Relaxed structures from a DFT study of gaseous MoO2S; name: dioxosulfidomolybdenum

They can include metastable forms and fragments. An ion may have rearranged or come apart. Learned potentials proposed many of the starting structures.

The neutral form of MoO2S (1 Mo, 2 O and 1 S atoms, singlet), relaxed in ωB97X-D3(BJ):
4
pbc="F F F"
Mo -0.221 -0.096 0.349
O 0.34 -1.622 -0.072
O -1.471 0.39 -0.662
S 1.351 1.327 0.384

The cation of MoO2S (1 Mo, 2 O and 1 S atoms, charge +1, doublet), relaxed in ωB97X-D3(BJ):
4
pbc="F F F"
Mo -0.284 -0.22 0.412
O 0.361 -1.518 -0.366
O -1.434 0.439 -0.563
S 1.357 1.298 0.517

The anion of MoO2S (1 Mo, 2 O and 1 S atoms, charge -1, doublet), relaxed in ωB97X-D3(BJ):
4
pbc="F F F"
Mo -0.067 -0.072 -0.039
O 0.266 -1.748 0.1
O -1.611 0.397 -0.618
S 1.412 1.423 0.558
